Relaxed crystal structures

K3Sn5Cl3F10 (Cmcm), relaxed in r2SCAN+rVV10:
{"group": "Cmcm", "cell": {"a": 4.264, "b": 18.89, "c": 20.405}, "sites": [["K", "4a", 0, 0, 0], ["K", "8f", 0, 0.4419, 0.1634], ["Sn", "4c", 0, 0.7962, 0.25], ["Sn", "8f", 0, 0.1315, 0.1495], ["Sn", "8f", 0, 0.3271, 0.4997], ["Cl", "4c", 0, 0.5785, 0.25], ["Cl", "8f", 0, 0.1793, 0.6137], ["F", "4c", 0, 0.3292, 0.25], ["F", "4c", 0, 0.9056, 0.25], ["F", "8f", 0, 0.0268, 0.129], ["F", "8f", 0, 0.1408, 0.0373], ["F", "8f", 0, 0.3754, 0.6007], ["F", "8f", 0, 0.428, 0.0333]]}

KBF4 (P-3m1), relaxed in r2SCAN+rVV10:
{"group": "P-3m1", "cell": {"a": 5.542, "c": 7.067}, "sites": [["K", "2d", "1/3", "2/3", 0.6799], ["B", "2d", "1/3", "2/3", 0.2367], ["F", "2d", "1/3", "2/3", 0.0415], ["F", "6i", 0.1964, 0.3928, 0.3083]]}

KPF6 (P-3m1), relaxed in r2SCAN+rVV10:
{"group": "P-3m1", "cell": {"a": 5.79, "c": 8.948}, "sites": [["K", "2d", "1/3", "2/3", 0.8525], ["P", "2d", "1/3", "2/3", 0.2448], ["F", "6i", 0.2021, 0.4042, 0.1342], ["F", "6i", 0.4655, 0.931, 0.3434]]}

KH4F5 (C2/m), relaxed in r2SCAN+rVV10:
{"group": "C2/m", "cell": {"a": 9.774, "b": 9.488, "c": 4.978, "beta": 110.82}, "sites": [["K", "4g", 0, 0.2582, 0], ["F", "4i", 0.3461, 0, -0.0694], ["F", "8j", 0.3377, 0.2167, 0.3425], ["F", "4i", 1.0476, 0, 0.7814], ["F", "4i", 0.2195, 0, 0.4124], ["H", "8j", 0.2919, 0.1282, 0.3583], ["H", "4i", -0.0573, 0, 0.6825], ["H", "4i", 0.2787, 0, 0.7342]]}

K(HF)2(BF4) (C2/c), relaxed in r2SCAN+rVV10:
{"group": "C2/c", "cell": {"a": 6.546, "b": 14.137, "c": 6.756, "beta": 126.71}, "sites": [["K", "4e", 0.5, 0.126, 0.25], ["B", "4e", 0, 0.0532, 0.25], ["F", "8f", 0.996, 0.112, 0.4175], ["F", "8f", 0.7794, -0.0005, 0.1232], ["F", "8f", 0.2669, 0.2081, 0.8039], ["H", "8f", 0.1759, 0.1697, 0.6601]]}

KPF6 (P4/nmm), relaxed in r2SCAN+rVV10:
{"group": "P4/nmm", "origin": 2, "cell": {"a": 6.16, "c": 5.982}, "sites": [["K", "2a", 0.75, 0.25, 0], ["P", "2c", 0.25, 0.25, 0.2776], ["F", "2c", 0.25, 0.25, 0.0027], ["F", "2c", 0.25, 0.25, 0.5404], ["F", "8j", 0.0636, 0.0636, 0.269]]}

KPF6 (Immm), relaxed in r2SCAN:
{"group": "Immm", "cell": {"a": 5.115, "b": 5.857, "c": 7.406}, "sites": [["K", "2a", 0, 0, 0], ["P", "2c", 0.5, 0.5, 0], ["F", "4h", 0, 0.2761, 0.5], ["F", "8m", 0.2234, 0, 0.3456]]}

K3Si2F11 (C2/m), relaxed in r2SCAN+rVV10:
{"group": "C2/m", "cell": {"a": 8.027, "b": 8.137, "c": 13.527, "beta": 98.28}, "sites": [["K", "4g", 0, 0.2502, 0], ["K", "8j", 0.0708, 0.2513, 0.2918], ["Si", "4i", 0.2848, 0, 0.1457], ["Si", "4i", 0.8414, 0, 0.4289], ["F", "4i", 0.497, 0, 0.1479], ["F", "4i", 0.0732, 0, 0.1436], ["F", "8j", 0.2851, 0.2088, 0.1457], ["F", "4i", 0.2579, 0, 0.0194], ["F", "4i", 0.3119, 0, 0.272], ["F", "4i", 0.8413, 0, 0.3053], ["F", "4i", 0.0922, 0, 0.4418], ["F", "4i", 0.6402, 0, 0.4294], ["F", "8j", 0.8601, 0.2008, 0.429]]}

K3Si2F11 (Cmme), relaxed in r2SCAN+rVV10:
{"group": "Cmme", "cell": {"a": 8.1, "b": 8.664, "c": 13.865}, "sites": [["K", "4a", 0.25, 0, 0], ["K", "8l", 0.25, 0, 0.2745], ["Si", "4g", 0, 0.25, 0.136], ["Si", "4g", 0, 0.25, 0.5848], ["F", "4g", 0, 0.25, 0.0144], ["F", "4g", 0, 0.25, 0.2564], ["F", "4g", 0, 0.25, 0.4714], ["F", "8m", 0, 0.0519, 0.1355], ["F", "8m", 0, 0.0589, 0.6], ["F", "8n", 0.1822, 0.25, 0.6367], ["F", "8n", 0.21, 0.25, 0.1354]]}

KBe2F5 (P-3), relaxed in r2SCAN:
{"group": "P-3", "cell": {"a": 4.872, "c": 9.825}, "sites": [["K", "2d", "1/3", "2/3", 0.8803], ["Be", "2c", 0, 0, 0.305], ["Be", "2d", "1/3", "2/3", 0.3057], ["F", "2c", 0, 0, 0.1525], ["F", "2d", "1/3", "2/3", 0.1507], ["F", "6g", 0.0743, 0.3338, 0.3583]]}

K3Li2Be6F17 (R3), relaxed in r2SCAN+rVV10:
{"group": "R3", "cell": {"a": 4.92, "c": 47.1}, "sites": [["K", "3a", 0, 0, 0], ["K", "3a", 0, 0, 0.0878], ["K", "3a", 0, 0, 0.9122], ["Li", "3a", 0, 0, 0.7233], ["Li", "3a", 0, 0, 0.6101], ["Be", "3a", 0, 0, 0.3681], ["Be", "3a", 0, 0, 0.2986], ["Be", "3a", 0, 0, 0.4612], ["Be", "3a", 0, 0, 0.2053], ["Be", "3a", 0, 0, 0.795], ["Be", "3a", 0, 0, 0.5384], ["F", "3a", 0, 0, 0.3333], ["F", "3a", 0, 0, 0.4295], ["F", "3a", 0, 0, 0.2371], ["F", "3a", 0, 0, 0.7624], ["F", "3a", 0, 0, 0.5709], ["F", "9b", 0.3399, 0.3695, 0.0429], ["F", "9b", 0.6305, 0.6602, 0.9571], ["F", "9b", 0.4152, 0.0007, 0.139], ["F", "9b", -0.001, 0.5846, 0.861]]}

K3Li2Be6F17 (R3), relaxed in r2SCAN:
{"group": "R3", "cell": {"a": 4.966, "c": 47.879}, "sites": [["K", "3a", 0, 0, 0], ["K", "3a", 0, 0, 0.0865], ["K", "3a", 0, 0, 0.9135], ["Li", "3a", 0, 0, 0.7226], ["Li", "3a", 0, 0, 0.6108], ["Be", "3a", 0, 0, 0.3676], ["Be", "3a", 0, 0, 0.2991], ["Be", "3a", 0, 0, 0.4597], ["Be", "3a", 0, 0, 0.2068], ["Be", "3a", 0, 0, 0.7934], ["Be", "3a", 0, 0, 0.54], ["F", "3a", 0, 0, 0.3333], ["F", "3a", 0, 0, 0.4285], ["F", "3a", 0, 0, 0.2381], ["F", "3a", 0, 0, 0.7613], ["F", "3a", 0, 0, 0.5721], ["F", "9b", 0.3431, 0.3735, 0.0422], ["F", "9b", 0.6265, 0.657, 0.9578], ["F", "9b", 0.4268, 0.0009, 0.1373], ["F", "9b", 0.9989, 0.573, 0.8626]]}

K3LiBe7F18 (P-1), relaxed in r2SCAN:
{"group": "P-1", "cell": {"a": 4.874, "b": 8.536, "c": 16.468, "alpha": 94.85, "beta": 92.55, "gamma": 89.95}, "sites": [["K", "1a", 0, 0, 0], ["K", "1e", 0.5, 0.5, 0], ["K", "2i", 0.0384, 0.0545, 0.2683], ["K", "2i", 0.5466, 0.5259, 0.2735], ["Li", "2i", 0.5193, 0.1981, 0.1735], ["Be", "2i", 0.0379, 0.6893, 0.1827], ["Be", "2i", 0.9999, 0.3547, 0.1138], ["Be", "2i", 0.5322, 0.8456, 0.1196], ["Be", "2i", 0.0596, 0.393, 0.3906], ["Be", "2i", 0.564, 0.8952, 0.3846], ["Be", "2i", 0.5579, 0.2268, 0.3904], ["Be", "2i", 0.0647, 0.7254, 0.3829], ["F", "2i", 0.013, 0.3475, 0.0238], ["F", "2i", 0.4953, 0.8239, 0.03], ["F", "2i", 0.1584, 0.2172, 0.1486], ["F", "2i", 0.6554, 0.0043, 0.1495], ["F", "2i", 0.7056, 0.3654, 0.1444], ["F", "2i", 0.7344, 0.7122, 0.1552], ["F", "2i", 0.1446, 0.5256, 0.1547], ["F", "2i", 0.2307, 0.8185, 0.1577], ["F", "2i", 0.5452, 0.2148, 0.2975], ["F", "2i", 0.0473, 0.7052, 0.2844], ["F", "2i", 0.0491, 0.3775, 0.3001], ["F", "2i", 0.5458, 0.8839, 0.2946], ["F", "2i", 0.4834, 0.0637, 0.4208], ["F", "2i", 0.8532, 0.276, 0.4236], ["F", "2i", 0.8691, 0.858, 0.4126], ["F", "2i", 0.9776, 0.5694, 0.416], ["F", "2i", 0.3635, 0.7664, 0.4124], ["F", "2i", 0.355, 0.3559, 0.4244]]}

K3Li2Be6F17 (R-3), relaxed in r2SCAN+rVV10:
{"group": "R-3", "cell": {"a": 4.855, "c": 54.413}, "sites": [["K", "3b", 0, 0, 0.5], ["K", "6c", 0, 0, 0.4059], ["Li", "6c", 0, 0, 0.6997], ["Be", "6c", 0, 0, 0.0288], ["Be", "6c", 0, 0, 0.7791], ["Be", "6c", 0, 0, 0.1328], ["F", "3a", 0, 0, 0], ["F", "6c", 0, 0, 0.7519], ["F", "6c", 0, 0, 0.1599], ["F", "18f", 0.0025, 0.2976, 0.0381], ["F", "18f", 0.9367, 0.6678, 0.1224]]}

K3Li2Be6F17 (R3), relaxed in r2SCAN+rVV10:
{"group": "R3", "cell": {"a": 4.978, "c": 46.281}, "sites": [["K", "3a", 0, 0, 0], ["K", "3a", 0, 0, 0.089], ["K", "3a", 0, 0, 0.9109], ["Be", "3a", 0, 0, 0.723], ["Be", "3a", 0, 0, 0.6103], ["Li", "3a", 0, 0, 0.3718], ["Li", "3a", 0, 0, 0.2949], ["Be", "3a", 0, 0, 0.4604], ["Be", "3a", 0, 0, 0.2061], ["Be", "3a", 0, 0, 0.7941], ["Be", "3a", 0, 0, 0.5392], ["F", "3a", 0, 0, 0.3333], ["F", "3a", 0, 0, 0.4284], ["F", "3a", 0, 0, 0.2381], ["F", "3a", 0, 0, 0.7606], ["F", "3a", 0, 0, 0.5728], ["F", "9b", 0.3675, 0.3193, 0.0479], ["F", "9b", 0.6805, 0.6325, 0.9521], ["F", "9b", 0.429, 0.0019, 0.1384], ["F", "9b", -0.0021, 0.5706, 0.8615]]}
